Relaxed structures from a DFT study of these cases:
- an O vacancy with added S near the interface of amorphous Al2O3 on amorphous InGaZn4O7
- an O vacancy near the interface of amorphous Al2O3 on amorphous InGaZn4O7

They can include metastable forms and reference structures, such as a clean host or a free molecule. Learned potentials proposed many of the starting structures, and made any amorphous part.

A periodic cell (Al52Ga11In11O154SZn44, charge +2, net moment 2 μB), relaxed in r2SCAN:
273
Lattice="11 0 0 0 11 0 0 0 25.5228" pbc="T T T"
Al 3.644 1.337 0.037
Zn 3.553 4.352 0.044
Zn 0.574 1.311 0.188
O 5.505 3.854 0.191
O 8.596 7.75 0.202
Al 10.708 4.549 0.352
Zn 2.28 6.955 0.392
Zn 10.55 7.876 0.435
Zn 5.117 8.638 0.414
Ga 6.672 0.494 0.525
O 7.042 9.726 0.601
In 7.601 5.822 0.69
O 3.233 8.83 0.803
Zn 8.636 2.306 1.416
O 3.005 5.566 1.438
O 6.042 7.198 1.466
O 3.947 1.857 1.705
O 10.436 1.535 1.823
O 6.894 1.357 2.134
O 7.762 3.978 2.061
O 0.897 7.576 2.095
In 7.773 8.454 2.138
O 10.857 4.441 2.151
In 5.71 3.174 2.267
Zn 4.482 6.482 2.362
Zn 1.364 5.667 2.567
O 8.716 6.596 2.598
Zn 2.371 8.884 2.617
Zn 10.715 10.875 2.776
Ga 3.051 0.93 3.044
O 9.56 9.34 2.994
O 1.671 10.658 3.046
Zn 0.324 2.74 3.17
O 4.858 4.841 3.324
Zn 10.485 7.63 3.49
In 8.942 4.784 3.634
O 3.82 7.888 3.591
O 6.98 9.607 3.673
O 2.149 2.393 3.817
O 4.402 10.958 3.83
Zn 6.322 0.606 3.852
O 5.503 2.47 4.375
O 1.955 5.448 4.445
Zn 5.283 8.927 4.394
In 3.414 3.813 4.639
Ga 8.674 10.002 4.63
O 10.184 3.332 4.72
O 10.29 0.165 4.793
Zn 5.715 5.723 4.825
O 0.942 8.364 4.821
O 9.941 6.294 5.04
Zn 2.62 7.296 5.018
Zn 1.046 10.324 5.161
O 7.54 4.976 5.253
O 7.706 0.448 5.389
O 6.329 7.362 5.543
Zn 4.29 0.482 5.706
In 0.372 4.802 5.721
Zn 9.43 1.549 5.939
Ga 8.106 6.82 5.872
O 8.886 8.627 5.857
O 4.633 4.607 6.084
O 2.445 0.217 6.186
In 6.443 3.205 6.153
O 5.146 9.755 6.157
In 10.763 7.955 6.535
O 1.801 3.549 6.652
O 3.316 7.784 6.761
Zn 6.669 10.795 6.919
O 5.391 1.436 7.034
Zn 1.475 1.612 6.987
O 8.187 2.458 7.175
Zn 5.356 8.172 7.217
O 0.567 6.175 7.384
O 0.693 9.556 7.41
Zn 2.705 9.576 7.474
O 10.675 1.445 7.618
O 8.607 6.75 7.691
Zn 4.641 5.045 7.955
Zn 2.426 6.702 8.046
O 6.226 4.013 8.206
O 6.705 9.506 8.392
Ga 1.927 3.8 8.509
O 5.516 6.722 8.467
Zn 4.2 1.234 8.559
Zn 9.706 2.833 8.588
Zn 0.001 10.807 8.697
Zn 7.008 2.341 8.796
Zn 7.24 5.6 8.83
Zn 10.113 5.664 8.753
O 2.462 2.062 8.875
O 3.825 10.34 8.896
O 3.061 5.128 9.077
In 8.364 8.416 9.097
O 0.316 4.035 9.338
O 8.717 4.434 9.368
O 2.173 7.99 9.434
O 9.442 10.109 9.681
O 5.673 1.429 9.899
O 10.143 7.223 9.963
Zn 5.638 10.222 9.999
O 8.559 2.033 10.14
Zn 5.473 7.247 10.325
O 7.439 7.045 10.391
O 1.055 10.877 10.398
Ga 0.851 7.369 10.464
In 2.809 9.612 10.651
Ga 8.501 0.314 10.773
In 2.078 1.676 10.974
Ga 8.38 3.71 11.126
O 4.694 8.81 11.137
Zn 3.419 5.104 11.23
Ga 5.35 2.508 11.348
O 3.631 3.18 11.296
Zn 0.293 4.431 11.302
O 7.046 10.414 11.324
O 6.565 3.91 11.399
O 1.526 5.963 11.583
Zn 10.711 9.847 11.592
O 3.489 0.319 11.738
Zn 8.832 6.923 11.761
O 9.537 5.015 11.868
O 4.899 6.177 11.896
O 1.114 8.489 11.937
O 0.581 2.67 12.049
O 9.627 0.31 12.237
O 9.263 8.66 12.585
Zn 6.359 5.298 12.814
Zn 4.763 7.92 12.915
Ga 10.14 1.872 13.009
O 8.518 2.777 12.985
Zn 7.592 9.653 12.997
O 5.593 1.717 13.136
Al 1.592 7.075 13.071
Al 4.075 0.632 13.339
O 7.924 6.237 13.643
O 3.004 7.861 13.699
S 2.856 4.868 13.903
Zn 9.455 5.088 13.886
O 3.036 1.794 14.057
O 6.265 8.417 14.068
Ga 7.135 2.421 14.159
Zn 1.419 2.823 14.168
Zn 4.37 3.199 14.214
Zn 10.322 8.705 14.185
O 0.323 6.994 14.289
O 4.188 10.185 14.336
O 0.073 1.403 14.446
O 6.219 4.079 14.416
O 10.825 4.027 14.501
O 1.064 9.783 14.614
O 7.151 10.728 14.611
Al 2.729 9.182 14.837
Al 7.446 7.376 14.96
Al 5.703 9.856 15.289
Al 0.329 0.111 15.527
O 8.91 8.12 15.657
O 7.869 1.925 15.813
O 9.707 10.493 15.95
Al 8.087 0.193 16.014
Al 5.896 4.806 16.109
Al 0.328 6.729 16.053
O 4.603 3.215 16.233
Al 0.095 4.151 16.248
O 4.196 5.641 16.158
O 6.645 6.454 16.193
O 1.66 3.049 16.274
Al 2.954 4.29 16.429
O 1.46 5.473 16.428
O 3.045 8.685 16.441
O 9.945 5.707 16.466
O 5.364 0.207 16.601
O 6.277 8.911 16.695
O 7.417 4.249 16.995
O 0.329 8.237 17.012
Al 9.718 9.014 16.974
O 0.935 0.445 17.067
Al 4.903 1.784 17.241
O 9.998 3.21 17.244
Al 8.083 2.66 17.488
Al 1.652 1.884 17.608
Al 8.646 5.372 17.602
Al 3.593 6.263 17.736
O 7.755 10.913 17.746
Al 6.421 7.465 17.806
Al 1.949 8.733 17.776
O 3.335 1.496 18.023
Al 6.093 10.226 18.008
O 6.272 2.372 18.247
O 3.193 4.572 18.183
O 5.122 6.475 18.549
O 7.824 6.635 18.537
O 2.465 7.252 18.595
O 9.542 9.426 18.683
O 8.949 1.872 18.917
O 2.258 10.031 18.898
O 1.153 2.869 18.992
Al 10.286 3.12 19.097
O 5.976 8.792 19.094
Al 8.996 0.129 19.224
O 9.191 4.592 19.162
Al 3.393 0.31 19.333
O 5.164 0.149 19.365
Al 5.843 3.069 19.788
Al 2.558 4.07 19.752
O 6.53 4.669 20.131
O 1.145 5.313 20.056
Al 10.031 8.501 20.089
O 4.051 3.015 20.227
Al 8.2 5.644 20.198
Al 5.258 5.877 20.209
O 0.756 8.399 20.172
O 10.721 0.25 20.293
Al 2.01 6.983 20.336
O 9.354 6.997 20.496
Al 1.219 10.135 20.468
Al 5.075 8.606 20.607
O 7.839 10.819 20.565
O 3.615 5.531 20.684
Al 6.187 0.304 20.907
O 2.503 0.393 20.851
O 10.519 3.059 20.948
O 3.346 8.296 20.989
O 6.066 2.039 21.21
O 5.912 7.142 21.247
Al 0.507 4.437 21.427
Al 10.775 1.457 21.669
O 9.561 9.177 21.674
O 5.35 9.95 21.682
Al 4.446 2.553 21.929
O 2.136 3.805 21.965
O 8.382 5.563 22.064
O 1.846 6.636 22.15
Al 9.056 7.303 22.229
Al 8.475 10.491 22.252
O 0.999 10.04 22.404
O 9.276 1.143 22.545
Al 3.294 5.316 22.529
Al 2.393 0.298 22.628
O 4.042 1.094 22.813
Al 2.998 8.045 22.769
O 1.111 1.613 22.923
O 4.742 4.056 22.853
O 6.888 0.287 23.014
O 10.775 4.829 22.994
Al 6.005 7.211 23.142
O 7.664 7.935 23.053
O 4.236 6.801 23.184
O 10.462 7.489 23.319
O 7.561 3.376 23.428
Al 8.953 4.585 23.376
Al 10.659 9.3 23.413
Al 5.111 10.523 23.418
O 3.3 9.81 23.51
Al 7.926 1.657 23.562
Al 1.655 3.245 23.74
Al 0.84 6.343 23.682
O 9.017 9.95 23.926
Al 6.058 4.209 24.051
O 2.285 5.049 24.075
O 5.78 8.849 24.133
O 6.559 5.869 24.262
O 1.967 7.837 24.252
Al 7.746 8.895 24.583
O 3.042 2.709 24.721
Al 2.154 9.548 25.026
O 5.076 0.386 25.115
O 0.418 3.137 25.097
O 0.335 9.52 25.129
O 9.091 4.717 25.158
O 8.038 1.469 25.288
O 2.201 0.307 25.488
O 0.378 6.115 25.453

A periodic cell (Al52Ga11In11O154SZn44), relaxed in r2SCAN:
273
Lattice="11 0 0 0 11 0 0 0 25.5228" pbc="T T T"
Al 3.639 1.341 0.024
Zn 3.548 4.362 0.05
Zn 0.568 1.31 0.203
O 5.5 3.851 0.186
O 8.592 7.747 0.192
Al 10.703 4.549 0.347
Zn 2.248 6.981 0.417
Zn 5.106 8.631 0.412
Ga 6.661 0.489 0.534
Zn 10.538 7.88 0.464
O 7.04 9.725 0.587
In 7.595 5.81 0.698
O 3.225 8.845 0.796
Zn 8.624 2.288 1.436
O 2.989 5.576 1.428
O 6.021 7.187 1.446
O 3.937 1.849 1.691
O 10.427 1.527 1.817
O 6.88 1.349 2.138
O 7.753 3.964 2.057
O 10.856 4.434 2.136
O 0.889 7.573 2.09
In 7.757 8.439 2.131
In 5.693 3.169 2.276
Zn 4.464 6.489 2.375
Zn 1.356 5.657 2.576
O 8.689 6.57 2.567
Zn 2.363 8.899 2.631
Zn 10.727 10.863 2.792
Ga 3.045 0.927 3.049
O 9.547 9.334 2.95
O 1.668 10.671 2.973
Zn 0.322 2.731 3.165
O 4.825 4.836 3.307
Zn 10.474 7.644 3.508
In 8.932 4.773 3.636
O 3.793 7.893 3.587
O 6.954 9.597 3.632
O 2.145 2.398 3.799
O 4.386 10.961 3.835
Zn 6.287 0.619 3.879
O 5.498 2.498 4.363
O 1.944 5.434 4.438
Zn 5.278 8.918 4.406
Ga 8.634 10.005 4.594
O 10.18 3.318 4.697
In 3.405 3.793 4.676
O 10.264 0.153 4.77
Zn 5.705 5.682 4.812
O 0.893 8.353 4.824
O 9.938 6.261 5.005
Zn 2.579 7.292 5.014
O 7.537 4.961 5.25
Zn 0.947 10.285 5.288
O 7.676 0.436 5.362
O 6.311 7.337 5.478
Zn 4.254 0.403 5.743
In 0.364 4.78 5.719
Ga 8.075 6.815 5.85
O 8.876 8.595 5.765
Zn 9.419 1.544 5.927
O 4.627 4.611 6.094
O 2.408 0.173 6.203
In 6.433 3.188 6.178
O 5.169 9.724 6.17
O 1.805 3.529 6.629
In 10.706 7.905 6.554
O 3.239 7.772 6.747
Zn 6.67 10.785 6.925
O 5.37 1.429 7.01
Zn 1.487 1.597 7.015
O 8.2 2.454 7.16
Zn 5.297 8.106 7.17
O 0.545 6.142 7.374
O 0.613 9.553 7.374
Zn 2.659 9.536 7.535
O 10.68 1.424 7.617
O 8.634 6.787 7.658
Zn 4.643 5.024 7.995
Zn 2.414 6.685 8.065
O 6.224 3.994 8.21
O 6.807 9.616 8.447
Ga 1.936 3.796 8.501
O 5.523 6.726 8.463
Zn 4.218 1.221 8.562
Zn 9.71 2.823 8.57
Zn 10.993 10.806 8.713
O 2.468 2.053 8.846
Zn 7.031 2.327 8.79
Zn 7.24 5.608 8.808
Zn 10.12 5.653 8.77
O 3.814 10.338 8.902
O 3.043 5.13 9.053
In 8.373 8.435 9.119
O 0.315 4.013 9.32
O 8.715 4.433 9.343
O 2.124 8.053 9.389
O 9.483 10.102 9.761
O 5.707 1.392 9.886
O 10.148 7.233 9.944
Zn 5.677 10.219 10.008
O 8.583 2.03 10.145
Zn 5.472 7.226 10.321
O 7.45 7.05 10.393
O 1.082 10.875 10.388
Ga 0.85 7.405 10.474
In 2.834 9.607 10.679
Ga 8.515 0.323 10.819
In 2.095 1.669 10.957
Ga 8.396 3.714 11.101
O 4.716 8.807 11.138
O 3.676 3.126 11.198
Ga 5.389 2.482 11.327
Zn 0.322 4.431 11.299
O 6.583 3.904 11.393
O 7.052 10.451 11.386
Zn 3.416 5.016 11.491
O 1.509 5.987 11.544
Zn 10.735 9.87 11.592
O 3.494 0.318 11.764
O 9.547 5.018 11.844
Zn 8.85 6.925 11.751
O 4.923 6.179 11.909
O 0.566 2.653 11.995
O 1.13 8.495 11.959
O 9.649 0.322 12.282
O 9.275 8.654 12.589
Zn 6.37 5.299 12.807
Zn 4.784 7.915 12.922
Ga 10.159 1.907 13.035
O 8.519 2.783 12.979
Zn 7.617 9.647 13.019
O 5.627 1.725 13.125
Al 1.645 7 13.102
Al 4.118 0.634 13.353
O 7.931 6.245 13.636
O 3.018 7.891 13.685
S 2.745 4.8 13.81
Zn 9.406 5.052 13.864
Ga 7.133 2.451 14.149
Zn 1.48 2.851 14.111
O 6.287 8.402 14.094
Zn 10.394 8.72 14.138
O 3.106 1.743 14.154
Zn 4.344 3.237 14.205
O 0.342 7.004 14.295
O 4.232 10.167 14.32
O 0.142 1.415 14.428
O 6.225 4.106 14.418
O 10.721 3.984 14.506
O 1.077 9.796 14.634
O 7.167 10.708 14.637
Al 2.75 9.201 14.818
Al 7.486 7.375 14.963
Al 5.716 9.842 15.295
Al 0.359 0.144 15.53
O 8.937 8.154 15.654
O 7.864 1.938 15.81
Al 8.099 0.21 16.016
O 9.73 10.542 15.976
Al 5.888 4.829 16.116
Al 0.304 6.743 16.051
O 4.621 3.262 16.227
Al 0.081 4.156 16.217
O 4.249 5.702 16.223
O 6.723 6.46 16.232
O 1.67 3.095 16.257
Al 2.941 4.389 16.351
O 1.43 5.494 16.427
O 3.07 8.756 16.437
O 9.927 5.729 16.488
O 5.369 0.22 16.602
O 6.252 8.911 16.723
O 7.403 4.248 17.019
O 0.346 8.252 17.019
Al 9.748 9.046 16.96
O 0.951 0.483 17.077
Al 4.9 1.812 17.204
O 10.005 3.209 17.243
Al 8.09 2.668 17.482
Al 1.675 1.934 17.577
Al 8.62 5.393 17.598
O 7.757 10.918 17.748
Al 3.64 6.255 17.784
Al 6.438 7.48 17.831
Al 1.973 8.742 17.757
O 3.346 1.516 18.015
Al 6.087 10.241 18.007
O 6.266 2.361 18.248
O 3.184 4.578 18.162
O 5.143 6.515 18.618
O 7.824 6.638 18.584
O 2.489 7.268 18.594
O 9.547 9.428 18.682
O 8.951 1.875 18.917
O 2.252 10.034 18.899
O 1.162 2.878 18.992
Al 10.291 3.126 19.08
O 6.023 8.818 19.123
Al 8.991 0.132 19.214
O 9.19 4.591 19.156
Al 3.381 0.325 19.318
O 5.147 0.142 19.371
Al 2.551 4.071 19.719
Al 5.834 3.065 19.779
O 6.532 4.656 20.149
O 1.153 5.322 20.055
Al 10.037 8.495 20.082
O 4.042 3.02 20.224
Al 8.212 5.641 20.198
Al 5.273 5.872 20.249
O 0.761 8.403 20.186
O 10.718 0.253 20.297
Al 2.019 6.991 20.331
O 9.39 6.98 20.506
Al 1.216 10.143 20.463
Al 5.088 8.604 20.607
O 7.838 10.835 20.565
O 3.619 5.531 20.69
Al 6.178 0.302 20.894
O 2.501 0.395 20.851
O 10.521 3.066 20.94
O 3.36 8.293 20.992
O 6.052 2.034 21.206
O 5.921 7.146 21.272
Al 0.511 4.442 21.421
Al 10.772 1.466 21.663
O 9.547 9.176 21.662
O 5.356 9.95 21.686
Al 4.435 2.554 21.922
O 2.133 3.808 21.972
O 8.373 5.569 22.065
O 1.849 6.639 22.148
Al 9.058 7.308 22.227
Al 8.476 10.498 22.246
O 0.991 10.047 22.41
O 9.274 1.152 22.546
Al 3.287 5.313 22.528
Al 2.386 0.302 22.632
O 4.035 1.097 22.814
O 4.74 4.055 22.848
Al 3.005 8.04 22.77
O 1.106 1.622 22.912
O 6.89 0.286 23.019
O 10.768 4.835 22.984
O 7.668 7.934 23.06
O 4.236 6.792 23.191
Al 6.006 7.211 23.153
O 10.466 7.494 23.311
O 7.558 3.374 23.423
Al 8.948 4.589 23.372
Al 10.66 9.301 23.419
Al 5.11 10.521 23.416
O 3.301 9.804 23.498
Al 7.924 1.656 23.569
Al 1.652 3.248 23.739
Al 0.841 6.348 23.683
O 9.02 9.954 23.919
Al 6.053 4.205 24.05
O 2.276 5.053 24.074
O 5.774 8.845 24.129
O 1.968 7.837 24.25
O 6.561 5.862 24.26
Al 7.749 8.899 24.584
O 3.044 2.721 24.715
Al 2.151 9.55 25.017
O 5.071 0.385 25.108
O 0.414 3.137 25.09
O 0.332 9.513 25.132
O 9.087 4.715 25.151
O 8.027 1.468 25.293
O 2.191 0.32 25.422
O 0.363 6.12 25.445

A periodic cell (Al52Ga11In11O154SZn44), relaxed in r2SCAN:
273
Lattice="11 0 0 0 11 0 0 0 25.5228" pbc="T T T"
Al 3.626 1.349 0.058
Zn 3.573 4.392 0.054
Zn 0.557 1.32 0.223
O 5.522 3.881 0.172
O 8.568 7.748 0.171
Al 10.694 4.566 0.358
Zn 2.243 6.985 0.405
Zn 5.092 8.633 0.391
Ga 6.646 0.497 0.527
Zn 10.518 7.895 0.451
O 7.01 9.728 0.581
In 7.569 5.807 0.672
O 3.213 8.85 0.797
Zn 8.614 2.297 1.435
O 2.992 5.598 1.437
O 6.008 7.192 1.429
O 3.952 1.865 1.714
O 10.417 1.55 1.833
O 6.87 1.363 2.13
O 7.752 3.975 2.062
O 10.854 4.464 2.144
O 0.878 7.601 2.08
In 7.745 8.444 2.122
In 5.692 3.192 2.286
Zn 4.46 6.516 2.39
O 8.681 6.583 2.546
Zn 1.353 5.692 2.58
Zn 2.365 8.906 2.641
Zn 10.726 10.882 2.793
O 9.541 9.352 2.937
O 1.672 10.683 3.015
Ga 3.048 0.951 3.07
Zn 0.322 2.765 3.171
O 4.845 4.869 3.327
Zn 10.482 7.677 3.517
In 8.925 4.812 3.639
O 3.796 7.912 3.617
O 6.952 9.593 3.639
O 2.149 2.431 3.805
O 4.4 10.98 3.835
Zn 6.301 0.631 3.869
O 5.489 2.515 4.383
O 1.943 5.479 4.439
Zn 5.272 8.952 4.442
Ga 8.642 10.023 4.586
O 10.178 3.359 4.698
In 3.398 3.845 4.686
O 10.271 0.168 4.768
Zn 5.711 5.745 4.833
O 0.911 8.374 4.827
O 9.94 6.301 5.009
Zn 2.598 7.316 5.067
Zn 0.987 10.315 5.245
O 7.544 5.019 5.266
O 7.675 0.445 5.354
O 6.323 7.383 5.545
Zn 4.301 0.498 5.726
In 0.358 4.833 5.725
O 8.9 8.632 5.769
Zn 9.417 1.596 5.885
Ga 8.095 6.864 5.894
O 4.631 4.661 6.106
O 2.441 0.233 6.164
In 6.435 3.245 6.18
O 5.12 9.766 6.203
O 1.832 3.605 6.601
In 10.726 7.944 6.573
O 3.245 7.784 6.814
Zn 6.681 10.794 6.928
O 5.416 1.458 7.038
Zn 1.521 1.665 6.968
O 8.191 2.489 7.131
Zn 5.34 8.162 7.241
O 0.557 6.176 7.4
O 0.706 9.556 7.381
O 10.697 1.523 7.534
Zn 2.763 9.622 7.453
O 8.703 6.871 7.701
Zn 4.656 5.101 8
O 6.227 4.035 8.22
Zn 2.349 6.8 8.178
O 6.806 9.594 8.438
Zn 9.694 2.888 8.518
Ga 1.967 3.855 8.471
O 5.548 6.764 8.525
Zn 4.245 1.226 8.572
Zn 10.989 10.885 8.575
O 2.527 2.112 8.753
Zn 6.99 2.337 8.766
Zn 7.264 5.647 8.828
Zn 10.196 5.729 8.881
O 3.855 10.332 8.919
O 3.061 5.176 9.098
In 8.415 8.483 9.179
O 0.369 4.029 9.344
O 8.753 4.486 9.321
O 2.202 7.891 9.705
O 9.492 10.206 9.691
O 5.713 1.364 9.921
Zn 5.709 10.213 10.03
O 8.556 2.062 10.063
O 10.268 7.252 10.11
O 1.163 0.006 10.162
O 7.479 7.081 10.412
Zn 5.5 7.289 10.386
In 2.835 9.648 10.682
Ga 8.509 0.401 10.834
In 2.115 1.731 10.866
Ga 0.923 7.391 10.889
O 3.693 3.152 11.095
Ga 8.385 3.707 11.07
Zn 3.422 5.094 11.247
O 4.729 8.858 11.239
Zn 0.378 4.417 11.317
Zn 10.8 10.128 11.346
Ga 5.374 2.474 11.35
O 6.568 3.899 11.378
O 7.117 10.407 11.377
O 9.572 4.973 11.795
Zn 8.891 6.944 11.754
O 3.367 0.346 11.886
O 1.539 5.924 11.883
O 4.911 6.16 11.923
O 0.64 2.642 12.024
O 1.113 8.873 11.976
O 9.714 0.422 12.223
O 9.312 8.638 12.637
O 8.456 2.657 12.846
Zn 6.367 5.263 12.82
Zn 4.724 7.855 12.975
Zn 7.697 9.593 13.015
O 5.591 1.646 13.134
Ga 10.197 2.017 13.095
Al 4.12 0.458 13.438
O 7.95 6.196 13.608
Zn 10.943 8.697 13.618
S 2.903 4.302 13.685
Zn 9.585 5.205 13.751
O 2.938 7.597 13.8
Al 1.8 6.257 13.855
Ga 7.183 2.419 14.113
O 0.062 6.766 14.116
O 6.346 8.299 14.128
Zn 1.673 2.441 14.171
O 4.263 9.903 14.332
O 0.227 1.192 14.352
Zn 4.514 2.957 14.395
O 10.473 3.685 14.372
O 6.279 4.048 14.424
O 3.275 1.425 14.574
O 7.194 10.643 14.617
O 1.224 9.607 14.836
Al 2.849 8.912 14.941
Al 7.582 7.281 14.973
Al 5.807 9.721 15.279
Al 0.364 10.984 15.551
O 7.842 1.878 15.778
O 1.658 5.93 15.754
Al 0.04 6.753 15.944
O 9.097 7.768 15.85
O 9.714 10.392 15.949
Al 8.13 0.163 15.986
O 4.321 5.699 16.025
Al 10.783 3.784 16.075
Al 2.877 4.546 16.149
Al 5.915 4.767 16.119
O 1.53 3.248 16.216
O 4.694 3.253 16.32
O 6.815 6.367 16.251
O 5.349 0.116 16.593
O 10.088 5.399 16.562
O 3.184 8.357 16.579
O 6.439 8.88 16.723
O 0.897 0.556 17.043
Al 9.742 8.948 16.985
O 7.412 4.145 17.053
O 0.339 8.16 17.059
Al 4.886 1.732 17.19
O 9.895 2.88 17.241
Al 1.655 1.995 17.511
Al 8.004 2.517 17.541
Al 3.615 6.524 17.479
Al 8.598 5.331 17.578
O 7.768 10.996 17.74
Al 6.487 7.435 17.819
Al 1.918 8.621 17.825
O 2.995 4.803 17.913
O 3.303 1.507 17.961
Al 6.119 10.218 18.007
O 6.233 2.272 18.266
O 5.107 6.498 18.467
O 7.849 6.59 18.583
O 2.485 7.216 18.658
O 9.498 9.409 18.683
O 2.203 10.021 18.822
O 1.139 2.943 18.907
O 8.843 1.886 19.093
Al 10.25 3.06 19.098
O 9.229 4.563 19.126
O 5.997 8.787 19.095
O 5.096 0.101 19.341
Al 8.967 0.127 19.254
Al 3.333 0.301 19.256
Al 2.522 4.192 19.478
Al 5.789 3.088 19.744
O 3.978 3.136 20.078
O 6.508 4.678 20.089
O 1.16 5.291 20.087
Al 5.236 5.906 20.133
Al 10.02 8.483 20.081
Al 8.232 5.602 20.181
O 0.747 8.39 20.156
O 10.69 0.233 20.272
Al 2.05 6.958 20.358
Al 1.191 10.125 20.432
O 9.374 6.971 20.499
O 3.595 5.587 20.649
Al 5.058 8.632 20.596
O 7.764 10.803 20.561
O 2.46 0.395 20.794
Al 6.113 0.34 20.883
O 10.578 3.008 20.936
O 3.325 8.338 21
O 5.902 2.061 21.169
O 5.878 7.151 21.219
Al 0.599 4.346 21.435
Al 10.759 1.414 21.679
O 9.529 9.177 21.653
O 5.314 9.976 21.679
Al 4.238 2.642 21.843
O 2.228 3.736 22.045
O 8.39 5.536 22.052
O 1.851 6.634 22.159
Al 9.043 7.285 22.217
Al 8.416 10.476 22.235
O 0.96 10.057 22.371
O 9.243 1.124 22.527
Al 3.304 5.333 22.527
Al 2.361 0.308 22.593
O 3.966 1.146 22.767
O 4.733 4.087 22.811
Al 2.988 8.067 22.775
O 1.08 1.607 22.94
O 6.849 0.314 23.003
O 10.81 4.788 22.973
O 7.645 7.935 23.022
Al 5.988 7.214 23.112
O 4.224 6.824 23.181
O 10.454 7.484 23.293
O 7.564 3.366 23.406
Al 8.974 4.56 23.359
Al 10.629 9.302 23.393
Al 5.078 10.562 23.403
O 3.268 9.842 23.503
Al 7.911 1.648 23.566
Al 0.838 6.346 23.679
Al 1.659 3.251 23.786
O 8.978 9.945 23.904
Al 6.05 4.205 24.009
O 2.286 5.077 24.091
O 5.761 8.862 24.106
O 6.549 5.868 24.22
O 1.95 7.86 24.247
Al 7.711 8.891 24.568
O 3.045 2.735 24.759
Al 2.128 9.57 25.029
O 5.053 0.413 25.093
O 0.411 3.148 25.119
O 9.086 4.718 25.137
O 0.305 9.534 25.103
O 8.024 1.464 25.289
O 0.35 6.134 25.438
O 2.18 0.324 25.502
